Relaxed surfaces of FeAlN (P4/nmm)

Miller indices refer to the conventional cell with roughly a = 2.8 Å, c = 7.4 Å. A slab's termination, or an adsorbate's site, needn't be the most stable one. Unless it was free, the lattice is the bulk crystal's, which may come from another functional.

A (001) slab (4 Al, 4 Fe and 4 N atoms, net moment 11.4 μB), relaxed in r2SCAN:
12
Lattice="2.8438 0 0 0 2.8438 0 0 0 27.009" pbc="T T F"
N 2.133 2.133 7.084
Al 0.711 0.711 7.23
Fe 2.133 2.133 9.164
Fe 0.711 0.711 10.422
N 0.711 0.711 12.507
Al 2.133 2.133 12.462
Al 0.711 0.711 14.547
N 2.133 2.133 14.502
Fe 2.133 2.133 16.587
Fe 0.711 0.711 17.845
Al 2.133 2.133 19.779
N 0.711 0.711 19.925

A (110) slab (12 Al, 12 Fe and 12 N atoms, net moment 34.8 μB), relaxed in r2SCAN:
36
Lattice="4.0217 0 0 0 7.4325 0 0 0 24.1943" pbc="T T F"
N 0 0.963 7.074
Fe 0 2.939 7.059
Fe 2.011 4.494 7.059
N 2.011 6.47 7.074
Al 2.011 0.983 7.186
Al 0 6.45 7.186
Fe 2.011 3.096 8.946
Fe 0 4.336 8.946
Al 0 1.048 9.138
N 2.011 0.985 9.129
N 0 6.448 9.129
Al 2.011 6.384 9.138
N 0 1.016 11.107
Al 2.011 1.07 11.108
Fe 0 3.119 11.054
Fe 2.011 4.313 11.054
Al 0 6.363 11.108
N 2.011 6.416 11.107
N 2.011 1.016 13.087
Al 0 1.07 13.087
Fe 2.011 3.119 13.14
Fe 0 4.313 13.14
N 0 6.416 13.087
Al 2.011 6.363 13.087
N 0 0.985 15.065
Al 2.011 1.048 15.056
Al 0 6.384 15.056
N 2.011 6.448 15.065
Fe 0 3.096 15.248
Fe 2.011 4.336 15.248
Al 0 0.983 17.008
Al 2.011 6.45 17.008
N 2.011 0.963 17.121
Fe 2.011 2.939 17.135
Fe 0 4.494 17.135
N 0 6.47 17.121
